Relaxed structures: amorphous Ge38In16Se46

A learned potential made each cell by melting and quenching, and DFT then relaxed it at 0 K.

A cell of the glass, with its volume free (Ge38In16Se46), relaxed in r2SCAN+rVV10:
100
Lattice="13.9005 0 0 0 13.9005 0 0 0 13.9005" pbc="T T T"
Se 0.124 1.14 0.042
Se 4.346 5.97 0.017
Ge 6.145 9.399 0.196
Ge 10.392 6.617 0.443
Ge 11.039 12.931 0.402
Se 3.895 10.113 0.45
Se 0.806 11.519 0.514
In 2.402 7.869 0.57
Ge 12.263 10.67 0.65
Ge 8.779 12.311 1.117
Ge 7.083 2.418 1.156
In 3.973 13.047 1.22
Se 11.86 3.836 1.514
Se 4.644 2.46 1.575
Se 1.305 5.389 1.731
Ge 1.137 13.636 1.911
Ge 7.912 0.386 2.28
Ge 11.673 0.582 2.321
Se 7.809 4.432 2.31
In 5.098 4.976 2.305
Se 0.511 8.886 2.28
Ge 6.83 9.61 2.543
Ge 13.591 2.32 2.643
Ge 11.46 6.005 2.669
Se 8.894 10.738 2.959
Ge 13.798 6.767 3.113
Se 12.939 12.668 3.53
Se 6.06 13.558 3.575
Se 9.689 1.116 3.702
Se 7.527 7.582 3.693
Se 3.594 8.138 3.81
Se 3.238 11.741 4.005
Ge 4.937 10.113 4.072
In 4.755 2.05 4.273
Ge 5.317 6.615 4.316
Se 2.998 4.423 4.536
Se 10.327 5.675 4.704
Se 2.517 0.857 5.086
Se 13.205 2.817 5.172
Se 11.784 9.695 5.241
In 1.007 9.645 5.274
Se 0.412 6.56 5.421
In 8.33 12.601 5.506
In 13.074 0.198 5.717
Ge 1.677 2.986 5.836
In 8.277 8.871 6.024
In 11.876 7.202 6.19
Se 5.914 10.212 6.228
Ge 5.829 3.361 6.35
Ge 5.409 5.871 6.631
In 3.653 12.414 6.614
Se 8.104 3.094 6.948
Se 10.919 13.374 6.979
Ge 11.357 11.015 7.218
Se 0.88 13.06 7.587
Se 7.308 6.838 7.701
Se 3.48 6.944 7.684
In 3.306 9.789 7.821
Se 11.469 2.822 7.98
Ge 4.555 2.414 8.211
Ge 9.365 10.002 8.218
Se 7.548 13.625 8.157
Ge 2.106 2.785 8.277
Ge 5.173 13.887 8.326
Ge 13.277 11.384 8.696
Se 11.874 7.123 8.851
Se 0.673 9.412 9.034
In 7.656 4.519 9.073
Ge 7.409 11.331 9.125
Ge 0.775 0.992 9.409
Ge 9.532 7.793 9.61
Ge 11.75 1.142 9.726
Se 1.506 4.586 9.764
In 11.593 4.632 9.784
Se 5.336 3.673 10.101
In 3.773 6.069 10.235
Se 4.169 10.016 10.468
In 4.705 12.578 10.547
Se 9.49 1.087 10.718
Ge 12.432 12.364 10.833
Se 6.163 7.175 10.912
Se 2.59 0.32 11.049
Se 9.289 5.085 10.968
Ge 1.809 9.957 11.275
Ge 8.78 11.336 11.258
Se 12.446 2.891 11.591
Ge 10.14 9.291 11.571
Se 1.805 7.504 11.831
Ge 10.285 13.145 11.909
Se 12.422 10.108 12.01
Ge 0.95 3.136 12.231
In 0.607 13.028 12.275
Se 7.894 3.115 12.931
Se 12.318 6.637 12.946
Se 5.867 13.265 12.865
Ge 6.403 7.047 13.239
Ge 7.333 11.407 13.218
Ge 13.583 4.776 13.861
Ge 8.247 5.314 13.871
Se 9.483 8.771 13.877

A cell of the glass, with its volume free (Ge38In16Se46), relaxed in r2SCAN+rVV10:
100
Lattice="13.8158 0 0 0 13.8158 0 0 0 13.8158" pbc="T T T"
Se 0.86 0.142 0.032
Se 10.117 4.303 0.125
Se 5.503 7.767 0.091
Ge 7.403 1.847 0.182
Ge 12.622 12.675 0.18
Ge 0.925 10.135 0.261
Se 6.77 11.317 0.533
Ge 7.052 4.252 0.74
Se 4.513 4.014 1.124
Se 10.944 0.519 1.152
In 3.428 6.783 1.393
Se 11.951 7.074 1.588
Se 3.05 10.432 1.633
Ge 11.422 10.927 1.614
Ge 12.581 2.262 1.906
Se 1.21 4.756 2.041
Ge 13.114 9.157 2.07
Se 4.283 0.362 2.19
Ge 6.645 0.717 2.27
Ge 1.002 1.025 2.329
Ge 7.553 12.296 2.648
Ge 8.362 5.055 2.844
Se 8.105 8.478 2.841
Ge 13.007 5.448 3.153
Se 0.1 12.469 3.185
Ge 4.694 3.865 3.537
Ge 9.881 11.788 3.458
Ge 11.312 3.613 3.604
Ge 2.322 11.501 3.655
Se 6.151 5.821 3.795
In 5.67 8.953 3.969
In 3.197 7.558 4.137
Ge 6.307 2.117 4.233
Se 10.396 0.091 4.453
Ge 13.29 8.947 4.534
Se 6.295 11.524 4.509
Se 8.316 3.232 4.785
Ge 2.934 4.885 4.958
Ge 8.662 8.399 5.124
In 4.043 12.982 5.129
Se 13.599 6.655 5.154
Se 1.705 9.648 5.176
In 12.964 13.814 5.308
Se 12.556 2.64 5.593
Se 9.843 6.353 5.559
Ge 9.823 10.486 5.585
In 1.318 3.058 5.995
Ge 7.127 5.347 6.092
Se 1.718 0.394 6.214
Se 5.471 1.083 6.199
Se 6.738 8.299 6.528
Ge 11.997 9.786 6.482
In 8.704 0.826 6.936
Se 4.474 4.701 6.906
Se 8.504 11.611 7.206
Se 12.783 11.969 7.249
Ge 4.062 7.167 7.27
Se 3.794 11.202 7.408
Ge 10.21 6.701 7.98
Se 10.919 4.291 8.305
In 1.493 12.173 8.286
Ge 12.327 8.161 8.446
Se 1.147 3.055 8.642
Se 1.793 6.862 8.569
Se 11.031 0.493 9.082
In 7.666 6.702 9.067
In 10.203 11.843 9.187
Se 7.232 3.975 9.29
Ge 2.868 4.707 9.396
Se 5.112 7.244 9.524
Ge 4.729 12.207 9.542
Se 0.607 10.078 9.813
Se 10.8 9.444 10
Ge 7.068 0.22 10.098
Ge 9.443 3.691 10.149
In 13.155 4.298 10.157
Se 2.655 13.599 10.235
Ge 9.363 1.279 10.589
In 2.59 8.44 10.567
Se 7.961 11.73 10.841
In 5.056 3.9 11.106
Se 4.35 10.298 11.234
Se 12.051 6.524 11.271
Se 12.451 2.266 11.645
Se 1.645 4.794 11.672
Ge 12.668 10.022 11.693
Se 12.294 12.472 11.651
Ge 9.994 5.413 11.846
Se 8.301 7.104 11.824
Ge 2.49 11.824 12.085
Se 5.914 0.984 12.246
In 2.735 2.334 12.696
Ge 6.308 5.859 12.727
Ge 9.448 0.795 13.073
Ge 8.749 12.129 13.084
Se 1.671 7.916 13.182
In 13.711 5.881 13.546
Ge 12.456 3.544 13.616
Se 10.012 10.13 13.64
In 4.397 12.738 13.762

A cell of the glass, with its volume free (Ge38In16Se46), relaxed in r2SCAN+rVV10:
100
Lattice="13.8315 0 0 0 13.8315 0 0 0 13.8315" pbc="T T T"
Se 8.086 4.892 0.114
Ge 5.628 5.337 0.054
In 0.668 9.806 0.403
Se 9.89 10.412 0.405
Se 12.393 13.374 0.388
Se 4.852 3.006 0.631
Se 6.196 9.215 0.72
In 4.454 11.116 0.654
Ge 10.569 7.087 0.867
Ge 2.451 0.225 1.014
Se 11.419 4.913 0.981
Ge 2.689 4.206 1.323
Ge 13.779 5.88 1.317
Se 2.351 7.854 1.313
Se 4.919 13.598 1.305
Se 12.636 8.168 1.628
Ge 1.26 12.025 1.812
Ge 8.928 1.658 2.009
Ge 1.664 2.164 2.333
In 4.636 8.089 2.549
Se 5.34 5.589 2.57
In 8.259 9.946 2.563
Ge 12.425 0.277 2.686
Se 8.359 13.179 2.82
Ge 13.029 2.761 2.907
Se 9.261 7.404 2.929
Se 3.103 10.946 3.027
In 7.887 5.066 3.052
Se 6.936 2.471 3.26
Ge 10.542 12.862 3.715
Se 10.705 10.471 3.843
Se 0.201 12.671 3.848
Ge 4.611 12.822 3.834
Se 10.094 3.758 4.067
Ge 6.326 10.852 4.174
In 0.542 8.921 4.353
Se 12.965 6.288 4.628
Ge 2.073 2.081 4.824
Se 5.05 8.91 4.952
Se 2.953 4.408 5.156
Se 13.633 2.495 5.492
Ge 8.227 2.737 5.455
In 10.772 5.582 5.846
Se 7.348 5.15 5.884
Se 10.568 13.495 6.078
Ge 7.997 13.661 6.119
Se 7.407 11.159 6.292
In 0.699 5.196 6.356
In 10.327 10.697 6.489
Se 13.061 10.637 6.558
In 5.048 4.196 6.772
Ge 3.186 0.967 6.862
Se 5.486 1.64 7.006
Se 1.7 7.794 6.968
Se 10.045 7.942 6.994
Se 3.38 12.374 6.977
In 6.855 7.921 7.167
In 0.198 13.365 7.242
Se 10.694 3.995 7.933
Ge 13.757 8.991 8.102
Se 4.741 6.079 8.545
Ge 11.684 7.824 8.747
Se 8.459 13.491 8.783
Ge 9.028 11.071 8.914
Se 2.526 1.779 9.005
Se 0.449 4.683 8.972
Se 5.035 9.835 9.095
Ge 0.056 2.033 9.187
Ge 4.333 12.154 9.183
Ge 11.955 5.43 9.278
In 2.3 7.067 9.733
Se 7.365 3.242 9.92
Se 8.338 6.578 9.977
Ge 1.211 9.882 10.016
Ge 6.323 13.477 9.97
Se 0.475 12.315 10.065
Ge 7.144 9.943 10.279
Ge 6.101 5.461 10.585
Se 10.703 11.431 10.676
Ge 11.187 8.995 11.029
Ge 2.637 12.613 11.033
Se 3.418 4.24 11.297
Ge 6.563 1.607 11.481
In 9.232 4.396 11.547
Se 11.695 5.22 11.595
Ge 0.254 2.098 11.793
Ge 7.255 7.912 11.826
Se 13.478 9.063 11.781
Se 6.597 11.797 11.765
Se 10.288 1.863 12.018
Ge 4.287 2.231 12.255
Ge 2.294 0.77 12.45
Se 2.894 10.598 12.46
In 3.589 7.199 12.592
Se 0.651 6.135 12.664
Ge 9.533 8.441 12.839
In 9.11 12.448 12.773
Ge 1.572 3.956 12.879
Ge 8.353 1.113 13.325
Ge 12.305 1.992 13.647

A cell of the glass, with its volume free (Ge38In16Se46), relaxed in r2SCAN+rVV10:
100
Lattice="13.8168 0 0 0 13.8168 0 0 0 13.8168" pbc="T T T"
Se 2.767 1.549 0.024
Se 3.001 5.08 0.15
Se 8.087 3.638 0.649
Ge 12.81 6.832 0.608
Ge 0.477 10.137 0.629
Se 2.315 8.666 1.108
In 9.568 10.926 1.099
In 12.887 0.599 1.329
Se 1.406 12.262 1.336
In 8.202 1.046 1.384
Ge 5.918 3.762 1.866
Se 8.418 8.48 1.879
Ge 12.282 9.123 1.868
In 10.396 4.211 1.956
Se 13.229 4.799 2.067
Ge 5.402 10.924 2.147
Se 7.593 12.218 2.55
Se 11.704 11.773 2.626
Se 10.438 1.675 2.887
Ge 5.415 6.192 2.861
Ge 6.126 8.701 2.926
Ge 2.976 11.073 3.041
Se 6.318 1.84 3.495
Se 3.031 5.959 3.561
Ge 2.969 1.65 3.701
Se 0.464 1.104 3.862
Se 13.812 8.524 3.925
Se 10.12 5.282 4.328
In 12.701 6.084 4.446
Se 3.495 13.084 4.523
In 3.181 8.662 4.735
Ge 10.917 11.241 4.815
Ge 8.431 11.397 4.751
Ge 0.975 12.716 4.895
Ge 10.075 2.805 5.147
In 6.773 5.769 5.157
Ge 6.959 9.453 5.152
Ge 7.502 3.132 5.261
Se 8.071 13.494 5.747
Ge 12.508 9.55 5.756
In 2.886 4.878 5.896
In 12.771 2.188 6.148
Se 2.951 2.266 6.19
Se 11.586 13.062 6.236
Se 8.113 7.788 6.326
Se 0.282 5.045 6.454
Se 11.619 7.58 6.737
Se 5.357 10.49 6.658
In 5.34 13.362 6.834
In 5.571 2.531 7.09
Se 5.053 5.356 7.26
Se 1.808 8.637 7.362
Ge 0.257 10.447 7.503
Ge 0.738 12.916 7.545
Ge 9.565 13.315 7.76
Se 9.967 4.037 8.042
Se 9.392 10.787 8.12
Ge 13.672 6.962 8.17
Se 3.001 12.548 8.391
In 6.892 10.15 8.784
Se 13.179 1.964 9.084
Ge 7.864 6.336 9.064
Ge 2.413 2.063 9.236
Ge 11.62 5.349 9.284
Ge 8.485 2.599 9.455
Se 12.815 9.704 9.54
Ge 12.887 13.344 9.469
Se 2.039 4.58 9.623
Se 4.992 2.028 9.728
Ge 4.122 6.148 9.901
Se 10.08 7.215 10.071
Se 5.954 12.316 10.075
Se 6.53 8.124 10.336
In 10.841 11.409 10.4
Ge 11.952 3.264 10.741
Ge 3.468 12.269 10.772
Ge 5.232 4.099 10.931
Se 7.637 4.519 10.922
Se 2.913 9.792 10.856
Se 9.994 2.065 11.395
Ge 9.295 13.341 11.471
Se 0.314 13.07 11.649
Ge 1.484 1.417 11.665
In 0.411 9.978 11.784
In 1.228 4.924 12.066
Se 13.705 7.102 12.066
Ge 7.149 12.197 12.241
Ge 4.195 6.681 12.453
Ge 9.624 7.603 12.46
Se 13.48 2.876 12.674
Se 10.939 9.645 12.885
Ge 3.784 9.035 13.033
Ge 7.374 8.526 13.219
Se 6.321 0.495 13.254
Ge 4.663 3.199 13.394
Se 10.852 5.702 13.501
Se 6.326 6.37 13.527
Ge 5.542 10.673 13.54
In 3.861 12.879 13.568
Se 10.119 13.378 13.781

A cell of the glass, with its volume free (Ge38In16Se46), relaxed in r2SCAN+rVV10:
100
Lattice="13.7257 0 0 0 13.7257 0 0 0 13.7257" pbc="T T T"
In 0.803 1.863 0.175
Se 3.404 11.192 0.281
Se 5.684 5.686 0.725
Se 6.631 9.982 0.704
Se 3.36 1.21 0.787
In 11.193 12.889 0.76
Ge 6.83 0.341 0.896
Ge 8.268 8.005 0.937
Se 0.104 12.933 0.943
Ge 11.102 10.133 1.523
Ge 1.094 9.329 1.748
Se 6.906 2.713 1.811
Se 10.821 5.248 1.824
In 4.24 3.497 1.98
Ge 2.57 7.299 2.048
Ge 10.592 2.768 2.288
Ge 1.931 4.91 2.262
Se 12.647 8.461 2.441
Se 8.895 13.349 2.436
Se 13.097 2.169 2.521
Ge 6.557 7.068 2.612
Se 9.334 9.151 2.94
Ge 2.785 0.262 3.14
Se 4.861 12.487 3.253
Ge 13.593 4.363 3.627
Ge 4.411 7.944 3.587
Ge 8.127 1.702 3.828
Se 1.327 10.734 3.751
Se 7.403 5.372 4.237
In 10.07 5.796 4.249
In 8.895 11.493 4.357
Se 4.164 2.108 4.512
In 3.903 10.357 4.585
Ge 5.97 0.443 4.738
Se 11.466 11.842 4.782
Ge 13.261 9.305 4.94
In 13.305 0.52 5.178
Se 0.984 7.223 5.167
Se 11.037 3.345 5.327
Se 4.319 6.415 5.48
Se 6.799 10.834 5.738
Se 0.991 3.464 5.772
Se 2.179 13.053 6.039
Ge 10.818 7.306 6.268
Ge 6.679 6.608 6.407
Se 8.991 13.703 6.631
Ge 13.042 6.301 6.653
In 2.77 1.756 6.842
Se 6.851 2.783 6.757
Ge 12.76 3.867 7.247
Se 3.699 10.045 7.212
Ge 11.392 11.336 7.166
Ge 6.575 0.212 7.252
In 9.475 2.538 7.267
Ge 9.89 9.327 7.309
In 2.795 7.56 7.45
Se 13.71 10.429 7.421
Ge 7.321 9.145 7.452
Se 9.567 5.656 7.589
Se 3.586 4.404 7.983
Se 12.671 0.737 8.054
Ge 6.011 4.679 8.056
Ge 2.137 11.904 8.173
Se 0.422 7.061 8.683
Se 4.001 0.969 9.036
Ge 10.856 13.023 8.999
Ge 0.576 3.196 9.706
Se 4.375 7.429 9.749
Se 10.462 8.973 9.679
Ge 7.395 13.317 9.68
Se 10.058 2.803 9.779
Ge 0.51 13.469 9.847
In 13.099 9.398 9.89
Ge 3.087 3.008 9.952
In 9.846 6.403 10.034
Se 7.145 9.735 10.221
Ge 6.701 4.155 10.414
Ge 4.694 9.836 10.486
Ge 7.974 1.945 10.555
Se 12.607 11.856 10.805
In 0.414 5.51 11.044
Se 7.462 6.336 11.114
In 3.011 12.392 11.232
Se 13.484 1.631 11.42
Ge 3.163 6.089 11.493
Se 5.735 13.229 11.631
Se 4.62 3.954 11.695
Se 11.424 5.429 11.827
Se 0.514 8.148 11.96
Se 9.67 12.645 12.244
In 7.434 11.283 12.274
Ge 8.57 1.082 12.878
Ge 4.686 9.373 13.008
Se 10.646 9.092 13.105
In 8.792 4.596 13.324
Ge 0.936 10.819 13.376
Ge 12.26 7.182 13.511
Se 10.768 1.878 13.618
Se 1.191 4.526 13.718
Ge 3.877 7.142 13.687

A cell of the glass, with its volume free (Ge38In16Se46), relaxed in r2SCAN+rVV10:
100
Lattice="13.8305 0 0 0 13.8305 0 0 0 13.8305" pbc="T T T"
Se 6.307 3.38 0.586
Ge 8.969 12.866 0.628
Ge 0.461 3.507 0.714
In 4.495 8.573 0.892
Ge 10.15 3.202 0.983
Ge 12.097 4.709 1.054
Se 11.335 10.597 1.202
In 3.742 1.287 1.377
Ge 3.638 5.984 1.482
In 13.272 8.523 1.706
Ge 8.105 4.097 2.045
Se 9.746 7.462 1.998
Se 5.038 12.87 2.112
Se 10.769 1.412 2.407
Se 1.377 6.363 2.433
Se 13.681 13.128 2.526
Ge 7.357 13.577 2.466
Se 1.745 2.728 2.574
Ge 11.805 6.445 2.8
Ge 7.523 6.442 2.881
Ge 7.259 2.093 3.321
Ge 12.154 11.497 3.314
Ge 5.129 4.952 3.351
Se 4.891 2.442 3.643
Se 3.849 8.918 3.556
Se 13.467 9.668 4.105
Se 8.058 10.025 4.172
In 2.066 11.541 4.235
In 0.175 1.171 4.317
Ge 2.362 7.228 4.446
Ge 8.119 12.473 4.588
In 10.578 2.652 4.713
Ge 10.877 5.284 4.903
Ge 10.573 12.491 5.102
Se 13.739 3.731 5.171
Se 8.533 6.099 5.207
Se 3.593 5.276 5.273
Ge 5.844 9.234 5.434
Se 8.044 2.202 5.613
Se 2.31 0.499 5.669
Se 4.867 11.475 5.794
Se 11.783 0.609 5.93
In 9.057 8.48 6.291
Ge 1.549 8.524 6.449
Ge 6.706 12.77 6.64
Ge 5.276 6.532 6.712
Se 11.393 9.493 7.015
Ge 5.926 1.311 7.104
Se 0.908 11.056 7.209
Ge 11.671 5.602 7.261
Ge 0.146 3.056 7.44
Ge 10.403 11.658 7.458
Ge 0.091 6.75 7.613
Ge 1.437 0.887 7.832
Se 3.53 8.02 7.859
Se 7.189 9.218 7.963
In 8.251 4.023 8.072
Se 5.354 4.529 8.295
Ge 8.009 11.455 8.338
Se 11.776 3.441 8.362
Se 1.531 4.854 8.381
In 3.669 11.042 8.426
Se 9.879 6.52 8.538
Ge 0.15 12.701 8.716
Se 7.703 1.211 8.947
Se 3.502 1.339 8.933
Ge 11.548 12.855 9.358
In 11.137 8.595 9.592
Se 13.64 7.689 9.868
In 5.13 5.626 10.597
Ge 0.301 5.109 10.656
Ge 11.867 1.372 10.762
Se 1.2 12.025 10.783
Se 11.249 10.953 10.933
Se 0.556 2.107 11.005
In 2.262 9.108 10.958
Ge 6.752 1.432 11.137
In 7.465 11.39 11.052
In 2.839 0.29 11.25
Se 5.281 9.73 11.216
Se 8.891 8.498 11.331
Ge 6.549 7.734 11.492
Se 8.78 4.495 11.57
Se 2.549 5.967 11.635
Se 5.416 13.335 11.659
Ge 6.434 3.769 12.069
Se 8.73 0.562 12.278
Ge 10.166 2.619 12.41
Se 3.778 2.549 12.801
In 13.097 11.387 12.902
Se 12.127 0.115 13.048
Se 12.089 6.243 13.029
Ge 0.311 1.381 13.302
In 9.436 6.712 13.255
Ge 2.584 4.509 13.599
Se 0.994 9.577 13.659
Se 6.731 7.035 13.785
Se 7.516 10.963 13.765
Ge 4.997 11.228 13.766
Se 1.955 13.528 13.802
